Relaxed surfaces of Y7Ta3O18 (P-1)

Miller indices refer to the conventional cell with roughly a = 6.4 Å, b = 6.4 Å, c = 18.8 Å, alpha = 89.8°, beta = 89.9°, gamma = 70.3°. A slab's termination, or an adsorbate's site, needn't be the most stable one. Unless it was free, the lattice is the bulk crystal's, which may come from another functional.

A (010) slab with NH3 added as an adsorbate (3 H, 1 N, 72 O, 12 Ta and 28 Y atoms), relaxed in r2SCAN with the first 28 atoms held:
116
Lattice="6.3879 0 0 0.0058 18.5876 0 0 0 27.3457" pbc="T T F"
O 2.987 2.889 6.701
O 3.318 13.829 6.942
O 2.759 9.19 7.329
O 0.318 11.042 7.435
O 0.3 7.298 7.634
O 0.272 4.038 7.669
O 2.672 5.738 7.75
O 0.285 15.005 7.652
O 0.288 18.249 7.653
O 2.67 16.701 7.752
Ta 2.175 3.75 8.055
Y 5.257 13.159 8.106
Y 5.447 2.03 8.152
Y 5.112 5.606 8.238
Y 5.355 9.323 8.23
Ta 2.199 14.721 8.153
Y 5.102 16.656 8.195
Ta 2.098 7.575 8.254
Ta 2.005 10.89 8.335
Ta 2.062 18.505 8.283
O 3.993 0.287 8.363
O 1.455 1.823 8.599
O 4 11.188 8.554
O 1.631 12.843 8.712
O 4.141 3.676 8.818
O 4.128 7.583 8.922
O 4.129 14.843 9.018
O 1.132 9.282 9.085
O 1.958 3.864 10.145
O 1.936 7.1 10.074
O 1.855 15.065 10.118
O 1.949 18.304 10.123
O 5.398 1.807 10.295
O 2.001 11.045 10.344
O 5.393 12.934 10.283
O 5.354 5.538 10.398
O 5.393 16.872 10.358
O 5.448 9.513 10.524
Y 1.133 1.893 10.928
Y 1.099 13.083 10.961
Y 4.136 3.72 11.073
Y 4.193 11.294 11.12
Y 4.133 7.349 11.153
Y 4.217 14.95 11.206
Y 4.322 0.038 11.337
Y 0.981 5.54 11.326
Ta 0.899 9.504 11.353
Y 0.985 16.676 11.409
O 2.787 9.138 11.837
O 3.129 1.851 12.027
O 0.194 7.666 11.979
O 3.11 13.146 12.027
O 3.069 5.563 12.05
O 3.085 16.743 12.067
O 0.31 11.214 12.168
O 0.069 14.727 12.24
O 0.231 0.224 12.258
O 0.206 3.426 12.323
O 0.804 9.353 13.48
O 4.423 11.017 13.465
O 4.478 7.396 13.597
O 0.456 5.681 13.686
O 4.429 3.986 13.834
O 4.468 18.417 13.757
O 4.407 15.137 13.931
O 0.535 16.728 13.87
Ta 6.347 7.62 14.11
Y 3.143 9.296 14.15
Ta 0.005 0.042 14.178
Ta 6.305 3.822 14.186
Y 2.966 5.619 14.229
O 5.869 12.943 14.224
Y 3.396 13.041 14.236
Ta 6.276 14.805 14.216
Y 3.392 1.95 14.276
Ta 6.265 10.976 14.263
Y 2.941 16.782 14.279
O 5.848 1.893 14.616
O 1.831 3.595 14.697
O 1.811 11.376 14.68
O 1.805 14.627 14.709
O 1.887 0.285 14.774
O 1.943 7.536 14.815
O 5.476 9.282 15.113
O 6.134 6.995 15.907
O 6.04 18.3 16.092
O 6.042 3.965 16.23
O 6.082 11.33 16.211
O 5.998 14.913 16.262
O 3.204 9.537 16.36
O 3.381 2.146 16.484
O 3.26 5.523 16.486
O 3.341 13.043 16.495
O 3.275 16.574 16.459
Y 1.799 3.756 17.016
Y 1.912 11.271 16.981
Y 1.782 14.897 17.012
Y 5.397 1.62 17.07
Y 2.006 7.409 17.091
Ta 5.082 9.426 17.227
Y 2.217 0.025 17.316
Y 5.319 5.812 17.381
Y 5.282 12.88 17.507
Y 5.295 16.868 17.454
O 0.583 9.22 17.61
O 1 1.838 17.863
O 4.37 7.835 17.986
O 1.018 16.736 18.043
O 0.999 5.678 18.067
O 1.022 13.053 18.073
O 4.252 0.048 18.179
O 4.526 10.86 18.295
H 2.848 13.342 19.32
N 3.833 13.484 19.581
H 4.099 12.618 20.049
H 3.854 14.208 20.293

A (010) slab with NH3 added as an adsorbate (3 H, 1 N, 72 O, 12 Ta and 28 Y atoms), relaxed in r2SCAN with the first 28 atoms held:
116
Lattice="6.3879 0 0 0.0058 18.5876 0 0 0 27.3457" pbc="T T F"
O 2.987 2.889 6.701
O 3.318 13.829 6.942
O 2.759 9.19 7.329
O 0.318 11.042 7.435
O 0.3 7.298 7.634
O 0.272 4.038 7.669
O 2.672 5.738 7.75
O 0.285 15.005 7.652
O 0.288 18.249 7.653
O 2.67 16.701 7.752
Ta 2.175 3.75 8.055
Y 5.257 13.159 8.106
Y 5.447 2.03 8.152
Y 5.112 5.606 8.238
Y 5.355 9.323 8.23
Ta 2.199 14.721 8.153
Y 5.102 16.656 8.195
Ta 2.098 7.575 8.254
Ta 2.005 10.89 8.335
Ta 2.062 18.505 8.283
O 3.993 0.287 8.363
O 1.455 1.823 8.599
O 4 11.188 8.554
O 1.631 12.843 8.712
O 4.141 3.676 8.818
O 4.128 7.583 8.922
O 4.129 14.843 9.018
O 1.132 9.282 9.085
O 1.958 3.864 10.147
O 1.934 7.101 10.076
O 1.858 15.064 10.117
O 1.948 18.309 10.123
O 5.398 1.809 10.296
O 2.001 11.044 10.344
O 5.392 12.929 10.282
O 5.354 5.538 10.399
O 5.392 16.877 10.354
O 5.449 9.51 10.525
Y 1.132 1.894 10.931
Y 1.099 13.083 10.958
Y 4.137 3.72 11.075
Y 4.193 11.292 11.12
Y 4.135 7.349 11.154
Y 4.216 14.95 11.205
Y 4.323 0.041 11.336
Y 0.981 5.539 11.33
Ta 0.901 9.501 11.352
Y 0.982 16.68 11.401
O 2.789 9.137 11.838
O 3.129 1.851 12.032
O 0.195 7.664 11.984
O 3.109 13.143 12.03
O 3.07 5.565 12.055
O 3.085 16.748 12.057
O 0.313 11.212 12.167
O 0.062 14.735 12.215
O 0.225 0.228 12.262
O 0.203 3.426 12.328
O 0.808 9.354 13.48
O 4.423 11.014 13.465
O 4.481 7.398 13.607
O 0.455 5.68 13.694
O 4.426 3.983 13.839
O 4.467 18.411 13.769
O 4.404 15.138 13.916
O 0.539 16.727 13.856
Ta 6.349 7.623 14.116
Ta 0.003 0.039 14.184
Ta 6.302 3.821 14.193
Y 2.964 5.617 14.234
Y 3.143 9.299 14.153
O 5.871 12.943 14.192
Y 3.398 13.039 14.233
Ta 6.277 14.805 14.193
Y 3.389 1.949 14.283
Ta 6.271 10.98 14.259
Y 2.934 16.779 14.263
O 5.844 1.888 14.628
O 1.828 3.593 14.703
O 1.814 11.38 14.693
O 1.805 14.617 14.684
O 1.885 0.283 14.771
O 1.946 7.538 14.818
O 5.487 9.288 15.121
O 6.147 6.997 15.915
O 6.061 18.274 16.101
O 6.038 3.97 16.231
O 6.064 11.359 16.199
O 6 14.912 16.221
O 3.21 9.547 16.361
O 3.229 16.568 16.449
O 3.375 2.144 16.493
O 3.254 5.527 16.493
O 3.33 13.089 16.52
Y 1.79 3.75 17.021
Y 1.91 11.275 17.007
Y 1.774 14.873 16.994
Y 5.381 1.589 17.077
Y 1.994 7.411 17.091
Ta 5.078 9.451 17.23
Y 2.184 18.582 17.318
Y 5.314 5.818 17.384
Y 5.25 16.817 17.434
Y 5.281 12.898 17.498
O 0.586 9.251 17.605
O 0.983 1.826 17.864
O 4.382 7.854 17.986
O 1 13.039 18.047
O 0.993 5.68 18.073
O 0.981 16.688 18.097
O 4.225 0.011 18.162
O 4.517 10.899 18.282
H 6.261 15.504 19.379
N 5.542 14.77 19.515
H 6.131 13.99 19.811
H 4.984 15.026 20.323

A (010) slab with NH3 added as an adsorbate (3 H, 1 N, 72 O, 12 Ta and 28 Y atoms), relaxed in r2SCAN with the first 28 atoms held:
116
Lattice="6.3879 0 0 0.0058 18.5876 0 0 0 27.3457" pbc="T T F"
O 2.987 2.889 6.701
O 3.318 13.829 6.942
O 2.759 9.19 7.329
O 0.318 11.042 7.435
O 0.3 7.298 7.634
O 0.272 4.038 7.669
O 2.672 5.738 7.75
O 0.285 15.005 7.652
O 0.288 18.249 7.653
O 2.67 16.701 7.752
Ta 2.175 3.75 8.055
Y 5.257 13.159 8.106
Y 5.447 2.03 8.152
Y 5.112 5.606 8.238
Y 5.355 9.323 8.23
Ta 2.199 14.721 8.153
Y 5.102 16.656 8.195
Ta 2.098 7.575 8.254
Ta 2.005 10.89 8.335
Ta 2.062 18.505 8.283
O 3.993 0.287 8.363
O 1.455 1.823 8.599
O 4 11.188 8.554
O 1.631 12.843 8.712
O 4.141 3.676 8.818
O 4.128 7.583 8.922
O 4.129 14.843 9.018
O 1.132 9.282 9.085
O 1.957 3.864 10.143
O 1.936 7.105 10.074
O 1.855 15.062 10.12
O 1.949 18.301 10.123
O 5.398 1.803 10.293
O 2.001 11.046 10.342
O 5.392 12.933 10.286
O 5.354 5.54 10.396
O 5.394 16.867 10.36
O 5.448 9.523 10.524
Y 1.132 1.892 10.924
Y 1.099 13.08 10.961
Y 4.137 3.72 11.073
Y 4.187 11.293 11.121
Y 4.139 7.351 11.154
Y 4.215 14.948 11.207
Y 4.32 0.035 11.332
Y 0.979 5.545 11.321
Ta 0.898 9.497 11.357
Y 0.985 16.671 11.412
O 2.787 9.142 11.839
O 3.127 1.846 12.02
O 3.069 5.565 12.037
O 0.192 7.673 11.974
O 3.109 13.147 12.035
O 3.082 16.739 12.069
O 0.325 11.216 12.18
O 0.231 0.222 12.255
O 0.202 3.43 12.309
O 0.071 14.715 12.251
O 0.8 9.348 13.491
O 4.436 11.02 13.468
O 4.48 7.387 13.601
O 0.439 5.679 13.686
O 4.425 3.978 13.816
O 4.467 18.411 13.756
O 4.405 15.136 13.932
O 0.532 16.727 13.873
Ta 6.344 7.614 14.134
Ta 0.003 0.042 14.173
Ta 6.301 3.819 14.172
Y 2.965 5.615 14.213
Y 3.143 9.296 14.153
Y 3.387 13.046 14.238
Ta 6.275 14.808 14.225
Y 3.389 1.946 14.267
Ta 6.278 10.97 14.263
O 5.862 12.941 14.275
Y 2.939 16.78 14.284
O 5.842 1.892 14.605
O 1.826 3.589 14.679
O 1.835 11.377 14.69
O 1.803 14.629 14.721
O 1.885 0.285 14.768
O 1.94 7.525 14.788
O 5.459 9.284 15.117
O 6.15 7.021 15.936
O 6.043 18.316 16.093
O 6.041 3.96 16.214
O 6.138 11.291 16.214
O 5.995 14.935 16.267
O 3.174 9.479 16.359
O 3.376 2.148 16.474
O 3.241 5.527 16.456
O 3.349 13.079 16.528
O 3.272 16.589 16.466
Y 1.801 3.764 17.003
Y 1.981 11.275 17.022
Y 1.77 14.908 17.033
Y 5.398 1.64 17.058
Y 1.966 7.399 17.073
Ta 5.075 9.382 17.225
Y 2.216 0.037 17.316
Y 5.276 5.759 17.398
Y 5.334 12.813 17.417
Y 5.294 16.891 17.455
O 0.558 9.207 17.653
O 0.997 1.854 17.876
O 4.363 7.816 18.011
O 0.995 13.052 18.027
O 1.012 16.757 18.047
O 1.001 5.66 18.083
O 4.252 0.075 18.181
O 4.466 10.864 18.22
N 4.909 4.906 19.797
H 5.904 4.985 20.007
H 4.583 4.032 20.191
H 4.435 5.65 20.299

A (115) slab (144 O, 24 Ta and 56 Y atoms), relaxed in r2SCAN with the first 98 atoms held:
224
Lattice="7.3725 0 0 -3.637 32.0073 0 0 0 26.8904" pbc="T T F"
O 3.858 23.719 11.124
O 3.707 4.29 11.231
O 0.022 10.752 11.193
O 2.351 26.964 11.163
O 3.715 17.108 11.288
O -1.642 20.518 11.273
O -2.138 26.835 11.292
O 3.735 30.029 11.279
O 1.468 7.749 11.367
O 5.925 7.729 11.366
O 1.759 20.345 11.356
Y 1.99 9.907 11.836
Y 5.42 9.889 11.819
Ta 3.723 25.618 11.764
Y -1.686 29.081 11.802
Y 1.794 29.098 11.829
Ta 3.714 0.092 11.877
Y 0.138 0.158 11.947
Ta 0.019 6.542 11.931
Y 3.706 6.542 11.931
Y -0.099 12.926 11.916
Y 3.78 19.266 11.862
Ta -1.799 22.546 11.931
Y 1.887 22.546 11.931
Y 1.992 3.195 12.044
Y 5.421 3.177 12.027
Ta 3.697 12.992 11.985
Y 1.981 15.993 12.034
Y -0.006 25.826 12.001
Y 5.461 16.01 12.061
Ta 0.051 19.473 12.099
O 5.943 5.335 12.496
O 1.486 5.355 12.497
O 2.015 24.746 12.507
O 3.705 8.794 12.632
O 0.04 15.062 12.584
O -1.46 18.256 12.571
O -1.956 24.573 12.59
O 0.059 27.983 12.575
O 0.017 2.332 12.67
O 1.423 18.127 12.7
O -0.083 21.372 12.739
O 3.946 21.724 12.73
O -1.411 31.184 12.837
O 2.27 12.045 12.905
O 5.214 12.039 12.853
O 1.43 31.183 12.908
O 3.706 1.749 13.037
O 3.7 14.59 13.185
O 3.755 26.257 13.705
O 0.014 7.091 13.853
O 6.026 9.664 13.982
O -2.188 28.802 13.985
O 2.241 28.808 14.037
O 1.494 9.663 14.054
O 3.703 6.508 14.22
O 3.509 19.123 14.16
O 0.166 19.475 14.152
O -1.34 22.72 14.191
O 0.015 0.046 14.258
O 0.024 12.864 14.316
O 2.039 16.274 14.301
O 1.543 22.591 14.319
O 0.043 25.785 14.306
O 2.234 3.485 14.393
O 5.149 3.505 14.395
O 5.44 16.101 14.384
Y 1.728 5.645 14.847
Ta 0.032 21.374 14.791
Y 1.995 24.837 14.829
Y 5.671 5.663 14.864
Y 3.582 8.682 14.943
Y 0.089 15.021 14.889
Y -1.898 24.854 14.857
Ta 3.758 27.855 14.905
Y 0.014 2.298 14.959
Ta 3.701 2.298 14.959
Ta 0.006 8.748 15.013
Y -1.804 18.301 14.959
Ta 1.882 18.301 14.959
Y 3.675 21.582 15.029
Y 0.182 27.921 14.975
Y 5.662 11.749 15.061
Y 1.769 11.766 15.089
Ta 3.733 15.229 15.127
Y -1.907 30.94 15.054
Y 2.036 30.958 15.071
O 2.252 1.091 15.523
O 5.167 1.11 15.525
O -1.676 20.502 15.534
O 3.721 10.818 15.612
O 2.221 14.012 15.599
O 1.725 20.329 15.617
O 3.741 23.739 15.602
O 0.013 4.549 15.66
O 5.105 13.883 15.727
O 0.061 30.095 15.698
O 3.598 17.128 15.766
O 2.291 24.103 7.695
O 0.033 2.602 7.764
O 0.048 15.445 7.822
O 5.818 5.302 8.027
O -1.485 18.112 8.032
O 0.385 28.067 8.025
O 1.563 5.361 8.056
O 2.268 11.907 8.071
O 1.583 18.178 8.102
O 3.476 27.62 8.141
O -1.365 31.015 8.161
O 1.436 31.061 8.247
O 3.711 2.298 8.349
O 3.776 15.08 8.341
O 4.355 9.199 8.364
O 0.002 21.377 8.368
O -0.114 8.696 8.517
O 5.258 11.874 8.52
O -1.956 24.43 8.49
O 4.283 21.889 8.558
Ta 0.003 4.31 8.68
Ta 0.029 17.154 8.746
Y 0.238 23.518 8.692
Y 1.769 1.401 8.786
Y 5.656 1.413 8.798
Ta 3.675 10.86 8.835
Y 1.8 14.245 8.76
Ta 0.046 29.897 8.751
Y 0.266 10.88 8.941
Y 5.716 14.232 8.888
Ta 3.601 23.605 8.896
Y 3.518 4.402 9.029
Y 5.631 7.337 8.958
Y 3.582 17.173 9.037
Y -1.7 20.143 8.96
Y -1.932 26.665 8.966
Y 3.834 30.081 9.012
Y 1.643 7.494 9.123
Y 1.749 20.246 9.125
Ta 1.936 27.119 9.139
O 0.039 0.182 9.521
O -1.692 28.837 9.532
O 2.097 9.758 9.586
O 0.133 13.059 9.627
O 3.716 19.309 9.64
O 0.391 25.887 9.588
O 3.645 6.631 9.7
O 3.403 25.594 9.674
O 1.87 28.942 9.685
O 1.492 3.442 9.833
O 2.008 22.634 9.761
O 6.075 3.402 9.903
O 1.545 16.252 9.852
O 0.014 6.013 10.029
O -1.301 16.259 9.952
O 0.038 18.841 10.181
O 0.048 30.43 10.707
O 3.823 11.234 10.788
O 2.403 13.878 10.915
O -0.416 23.29 10.884
O 2.204 1.024 10.983
O 5.158 0.998 10.951
O 5.219 13.884 11.056
O 2.236 26.963 15.835
O 1.516 7.816 15.907
O 5.935 7.841 15.94
O 0.499 17.557 16.006
O -2.321 26.97 15.976
O 3.632 29.613 16.102
O 0.034 10.417 16.183
O 0.045 22.006 16.71
O 3.705 2.827 16.861
O 1.384 24.588 16.938
O 5.018 5.437 16.987
O -1.462 24.595 17.039
O 2.228 5.398 17.057
O -1.925 18.213 17.129
O 0.075 2.208 17.19
O 5.586 11.905 17.206
O 4.053 15.253 17.216
O -0.308 14.96 17.302
O 3.739 21.538 17.251
O -0.051 27.788 17.263
O -2.014 31.089 17.305
O 3.681 8.658 17.369
O 1.775 12.011 17.359
Y 2.077 1.346 17.767
Ta 5.519 13.728 17.752
Y -1.666 20.601 17.765
Y 5.461 1.503 17.933
Y 0.201 4.438 17.861
Y 3.621 10.767 17.878
Y 2.015 14.182 17.924
Y 1.783 20.704 17.93
Y 3.873 23.674 17.854
Y -0.183 29.967 17.95
Ta 3.855 17.242 17.994
Y 1.739 26.615 18.003
Y 1.95 7.439 18.104
Y 5.436 7.427 18.093
Ta 0.037 10.95 18.14
Ta 0.054 23.693 18.145
Y -1.717 26.602 18.13
Ta 3.781 29.987 18.055
Ta 3.717 4.53 18.21
Y -0.155 17.329 18.199
O 3.172 18.958 18.332
O 3.834 0.144 18.374
O 2.039 16.417 18.4
O 2.197 28.973 18.37
O 0.009 6.541 18.541
O 0.08 19.47 18.522
O 3.68 25.767 18.55
O 3.101 31.648 18.526
O 6.019 9.786 18.643
O 1.448 9.832 18.73
O 3.979 13.228 18.75
O 2.157 3.479 18.835
O -1.501 22.669 18.788
O -2.185 28.94 18.82
O 5.275 3.538 18.864
O -0.302 12.78 18.865
O 1.568 22.735 18.858
O 3.686 6.237 19.126
O 0.035 25.402 19.068
O 5.165 16.744 19.196

A (010) slab (72 O, 12 Ta and 28 Y atoms), relaxed in r2SCAN with the first 48 atoms held:
112
Lattice="6.3879 0 0 0.0058 18.5876 0 0 0 27.3457" pbc="T T F"
Y 3.417 1.864 11.73
Ta 6.383 3.777 11.741
Y 2.983 5.592 11.698
Ta 0.013 7.634 11.715
Y 3.194 9.281 11.721
Ta 6.376 10.929 11.727
Y 3.406 12.971 11.744
Ta 0.006 14.785 11.701
Y 2.972 16.699 11.712
Ta 6.391 18.575 11.721
O 0.49 5.682 12.09
O 0.553 16.692 12.101
O 4.485 18.333 12.146
O 4.493 3.976 12.151
O 4.495 7.31 12.218
O 4.471 15.034 12.164
O 0.893 9.256 12.506
O 4.458 11.027 12.461
O 0.31 3.468 13.621
O 0.207 0.214 13.667
O 0.374 11.219 13.681
O 0.174 14.629 13.679
O 3.147 1.828 13.95
O 3.07 5.597 13.899
O 0.12 7.565 13.866
O 3.098 16.694 13.902
O 3.156 13.093 13.958
O 2.929 9.105 14.056
Y 0.974 5.555 14.54
Y 0.994 16.719 14.514
Y 4.338 14.877 14.628
Y 4.27 7.316 14.671
Ta 1.064 9.277 14.73
Y 4.261 18.571 14.73
Y 4.178 3.678 14.832
Y 4.247 11.239 14.789
Y 1.135 1.835 14.945
Y 1.155 12.999 14.919
O 5.587 9.449 15.403
O 5.361 5.462 15.501
O 5.37 16.726 15.509
O 5.419 1.86 15.557
O 2.009 10.99 15.593
O 5.446 12.958 15.56
O 1.955 3.925 15.78
O 1.755 7.335 15.778
O 1.818 15.087 15.838
O 1.922 18.341 15.792
O 4.568 10.853 7.726
O 4.296 0.042 7.766
O 1.059 5.609 7.861
O 4.417 7.802 7.88
O 1.05 13.052 7.947
O 1.075 16.731 7.901
O 1.048 1.81 8.094
O 0.651 9.168 8.209
Y 5.373 5.789 8.516
Y 5.343 16.858 8.454
Y 5.419 12.777 8.649
Y 2.27 0.007 8.656
Ta 5.181 9.361 8.685
Y 2.08 7.383 8.778
Y 5.431 1.615 8.87
Y 1.858 3.716 8.924
Y 2.052 11.242 8.884
Y 1.846 14.893 8.897
O 3.327 5.477 9.441
O 3.398 13.049 9.445
O 3.417 2.075 9.51
O 3.265 9.452 9.541
O 3.344 16.55 9.507
O 6.099 3.934 9.711
O 6.261 11.183 9.7
O 6.067 14.972 9.706
O 6.103 18.285 9.819
O 6.175 7.104 9.884
O 5.521 9.283 10.852
O 1.972 7.512 11.054
O 1.91 0.226 11.216
O 1.911 11.307 11.232
O 1.889 14.606 11.236
O 5.874 1.854 11.342
O 1.891 3.527 11.262
O 5.952 12.907 11.542
O 1.132 9.282 16.821
O 4.129 14.844 16.891
O 4.129 7.582 16.982
O 4.141 3.676 17.09
O 1.63 12.842 17.198
O 1.453 1.824 17.309
O 4 11.188 17.352
O 3.993 0.29 17.543
Ta 2.005 10.89 17.573
Ta 2.062 18.504 17.626
Y 5.111 5.606 17.67
Ta 2.097 7.574 17.653
Y 5.354 9.324 17.678
Y 5.103 16.656 17.712
Y 5.447 2.03 17.756
Y 5.256 13.159 17.8
Ta 2.198 14.72 17.754
Ta 2.174 3.749 17.854
O 0.272 4.039 18.241
O 2.673 5.738 18.159
O 2.67 16.702 18.156
O 0.3 7.298 18.275
O 0.286 15.006 18.257
O 0.289 18.249 18.257
O 0.32 11.039 18.475
O 2.76 9.188 18.577
O 3.318 13.828 18.964
O 2.985 2.889 19.208

A (11-3) slab (108 O, 18 Ta and 42 Y atoms), relaxed in r2SCAN with the first 62 atoms held:
168
Lattice="7.3725 0 0 3.6956 24.2988 0 0 0 28.2849" pbc="T T F"
O 3.68 3.876 11.842
O 9.343 15.904 11.903
O 5.372 16.001 12.068
O 2.005 11.656 12.228
O 5.406 11.752 12.394
Y 3.819 21.468 12.529
O 3.697 23.781 12.455
O 1.499 7.194 12.577
O 5.927 7.246 12.567
Ta 7.395 21.404 12.6
Y 1.946 9.418 12.69
Y 5.426 9.445 12.67
O 3.696 19.071 12.659
O 1.444 2.698 12.984
O 5.901 2.699 13.004
O 3.813 14.608 13.037
Ta 3.698 12.563 13.204
O 7.362 5.229 13.442
Y 7.427 12.342 13.43
O 7.156 14.645 13.387
O 5.907 22.433 13.436
O 8.748 22.504 13.431
Y 1.716 0.364 13.501
Y 5.658 0.38 13.481
O 7.378 10.042 13.573
O 5.988 17.745 13.788
O 8.872 17.884 13.906
O 3.679 5.642 13.993
O 3.666 10.679 13.996
Y 3.681 3.358 14.142
Ta 7.368 3.358 14.142
Ta 5.529 15.507 14.142
Y 9.215 15.507 14.142
O 3.684 1.074 14.292
O 7.392 20.336 14.289
O 2.187 13.131 14.379
O 5.07 13.269 14.497
O 3.68 20.973 14.712
O 7.373 1.486 14.843
Y 1.704 6.335 14.803
Y 5.647 6.351 14.784
O 5.151 8.581 14.849
O 2.31 8.51 14.854
O 3.902 16.37 14.898
Y 3.631 18.672 14.855
Ta 7.36 18.452 15.081
O 7.245 16.406 15.248
O 1.462 4.017 15.281
O 5.919 4.017 15.3
O 7.362 11.944 15.626
Y 5.632 21.57 15.615
Y 9.112 21.596 15.595
Ta 3.663 9.611 15.685
O 5.131 23.769 15.718
O 9.559 23.82 15.708
O 7.362 7.234 15.83
Y 7.239 9.546 15.756
O 5.652 19.262 15.891
O 9.053 19.359 16.056
O 5.686 15.013 16.217
O 3.682 2.84 16.443
O 9.087 15.11 16.382
O 9.709 17.693 7.452
O 7.438 5.672 7.725
O 5.427 17.528 7.793
O 5.866 8.652 8.282
O 1.612 8.71 8.367
Y 7.695 18.328 8.385
O 7.364 20.435 8.536
Ta 3.814 17.977 8.578
Y 5.827 6.458 8.725
Y 1.62 6.5 8.766
O 7.686 11.444 8.954
O 5.829 23.634 9.091
O 8.944 23.58 9.107
Ta 7.433 9.507 9.219
O 3.729 6.784 9.412
O 3.697 1.993 9.51
Y 3.822 9.135 9.463
O 3.269 11.325 9.468
O 9.548 19.082 9.54
O 4.768 19.386 9.5
Y 5.708 21.41 9.59
Y 9.047 21.297 9.666
O 9.299 14.074 9.851
Ta 3.678 0.111 9.965
O 5.265 14.502 10.01
O 7.364 7.451 10.091
O 7.377 2.146 10.153
Y 5.486 12.188 10.237
O 3.722 16.889 10.2
Ta 9.122 12.216 10.28
O 3.677 21.974 10.344
Y 10.909 24.257 10.273
O 5.781 9.996 10.403
O 7.348 17.445 10.47
O 5.978 5.208 10.71
O 1.497 5.264 10.722
O 8.506 9.836 10.736
Y 1.96 2.837 10.823
Y 5.425 2.875 10.83
O 7.386 22.412 10.877
Y 7.378 15.181 10.998
O 7.396 12.926 11.143
Ta 3.81 15.088 11.102
O 5.162 0.652 11.308
O 3.589 13.092 11.278
O 2.369 0.653 11.388
Y 5.428 18.279 11.515
O 3.681 8.6 11.574
Y 9.308 18.203 11.562
Y 3.592 6.123 11.717
Ta 7.364 6.256 11.684
O 5.895 20.429 11.715
O 8.814 20.376 11.771
O 2.244 10.639 16.514
Ta 7.371 0.459 16.601
Y 3.77 0.592 16.568
O 5.163 10.586 16.57
Y 9.123 12.811 16.723
O 7.377 22.414 16.711
Y 5.63 12.736 16.77
O 4.993 6.062 16.897
O 2.201 6.064 16.977
O 7.469 17.923 17.007
O 3.662 18.088 17.142
Ta 7.248 15.926 17.183
Y 3.68 15.834 17.287
O 3.672 8.602 17.408
Y 1.937 3.841 17.455
Y 5.402 3.879 17.462
O 9.925 21.178 17.549
O 1.385 1.508 17.575
O 5.866 1.452 17.563
O 3.71 13.57 17.815
O 7.381 9.041 17.941
O 5.277 21.018 17.882
Y 7.522 6.757 18.012
Y 5.572 18.827 18.048
Ta 9.308 18.799 18.005
O 7.358 4.57 18.132
O 7.336 14.125 18.084
O 3.694 23.563 18.194
Ta 3.685 6.605 18.32
O 5.793 16.512 18.275
O 9.131 16.941 18.434
Y 2.011 9.718 18.619
Y 5.35 9.604 18.695
O 8.883 11.933 18.744
O 3.665 4.723 18.775
O 6.29 11.629 18.785
O 7.789 19.69 18.817
Y 7.237 21.88 18.822
O 7.329 24.23 18.873
Ta 3.625 21.507 19.066
O 2.114 7.434 19.178
O 5.229 7.38 19.194
O 3.372 19.571 19.331
Y 5.743 0.216 19.519
Y 1.536 0.258 19.56
O 3.694 10.579 19.749
Ta 7.244 13.037 19.707
Y 3.363 12.687 19.9
O 9.446 22.304 19.918
O 5.192 22.363 20.003
O 5.631 13.487 20.492
O 7.297 1.044 20.56
O 8.721 13.321 20.833

A (100) slab (72 O, 12 Ta and 28 Y atoms), relaxed in r2SCAN with the first 48 atoms held:
112
Lattice="6.3821 0 0 0.0222 18.5876 0 0 0 27.3885" pbc="T T F"
Y 2.969 1.845 11.736
Ta 6.372 3.783 11.743
Ta 0.014 7.639 11.719
Ta 3.205 9.287 11.733
Ta 0.015 10.935 11.747
Y 3.001 13.009 11.713
Ta 0.038 14.791 11.723
Y 3.442 16.729 11.73
Ta 0.026 18.581 11.733
Y 3.41 5.565 11.754
O 4.426 11.227 12.035
O 0.547 1.876 12.126
O 4.494 3.476 12.073
O 0.53 12.886 12.073
O 4.481 0.222 12.185
O 4.5 14.637 12.224
O 4.332 7.573 12.335
O 1.052 9.311 12.313
O 0.234 3.98 13.662
O 0.175 7.315 13.683
O 3.193 9.459 13.716
O 0.244 15.039 13.69
O 0.26 18.338 13.672
O 6.345 11.032 13.801
O 3.094 1.869 13.924
O 3.096 12.967 13.903
O 3.17 5.471 13.961
O 3.174 16.735 13.959
Y 0.986 1.868 14.535
Y 0.992 12.974 14.554
Y 4.347 14.884 14.637
Y 4.319 7.323 14.713
Y 1.079 9.285 14.745
Y 4.281 18.579 14.745
Y 4.221 11.246 14.776
Y 4.193 3.685 14.852
Y 1.166 5.595 14.935
Y 1.172 16.702 14.954
O 5.366 1.834 15.53
O 5.37 13.098 15.528
O 5.444 5.602 15.586
O 5.447 16.7 15.565
O 2.196 7.538 15.688
O 1.898 0.232 15.817
O 1.915 3.531 15.799
O 5.348 9.111 15.773
O 1.984 11.254 15.806
O 1.925 14.589 15.827
O 4.307 18.547 7.745
O 1.065 1.799 7.877
O 4.196 11.061 7.856
O 1.099 13.008 7.873
O 1.099 5.491 8.007
O 4.292 7.442 7.953
O 1.043 16.768 8.082
Y 5.327 1.741 8.462
Y 5.434 12.756 8.566
Y 2.258 0.009 8.653
Y 5.024 9.275 8.813
Y 5.425 17.01 8.848
Y 1.855 3.597 8.924
Y 5.54 5.832 8.888
Y 2.328 7.064 8.899
Y 2.266 11.446 8.851
Y 1.88 14.948 8.93
O 3.316 1.962 9.51
O 3.466 5.325 9.513
O 3.374 13.2 9.494
O 3.435 16.488 9.487
O 0.152 7.701 9.602
O 6.092 3.573 9.696
O 3.029 9.189 9.745
O 6.341 11.164 9.719
O 6.121 14.586 9.743
O 6.061 0.303 9.824
O 5.303 9.262 11.132
O 1.875 3.953 11.233
O 2.081 11.052 11.174
O 1.929 18.344 11.171
O 5.919 5.732 11.317
O 1.999 7.285 11.345
O 1.904 15.083 11.278
O 5.904 16.705 11.311
O 4.185 14.877 16.915
O 4.152 3.726 17.002
O 1.095 9.369 17.012
O 4.266 10.935 17.162
O 1.567 5.688 17.253
O 1.562 16.756 17.263
O 4.065 18.352 17.426
Ta 2.068 0.03 17.642
Ta 1.889 7.716 17.602
O 3.894 7.27 17.717
Ta 2.174 11.043 17.689
Y 5.209 12.997 17.743
Y 5.098 1.858 17.778
Ta 2.192 3.839 17.837
Ta 2.293 14.825 17.811
Y 5.329 16.472 17.8
Y 5.312 5.418 17.885
Ta 4.93 9.069 17.883
O 2.684 1.855 18.172
O 0.052 7.453 18.182
O 0.584 11.721 18.228
O 2.888 12.923 18.175
O 0.325 0.33 18.303
O 0.294 3.514 18.299
O 0.378 14.638 18.279
O 2.893 9.315 18.54
O 3.305 15.825 19.008
O 3.246 4.647 19.093
O 5.513 9.652 19.4
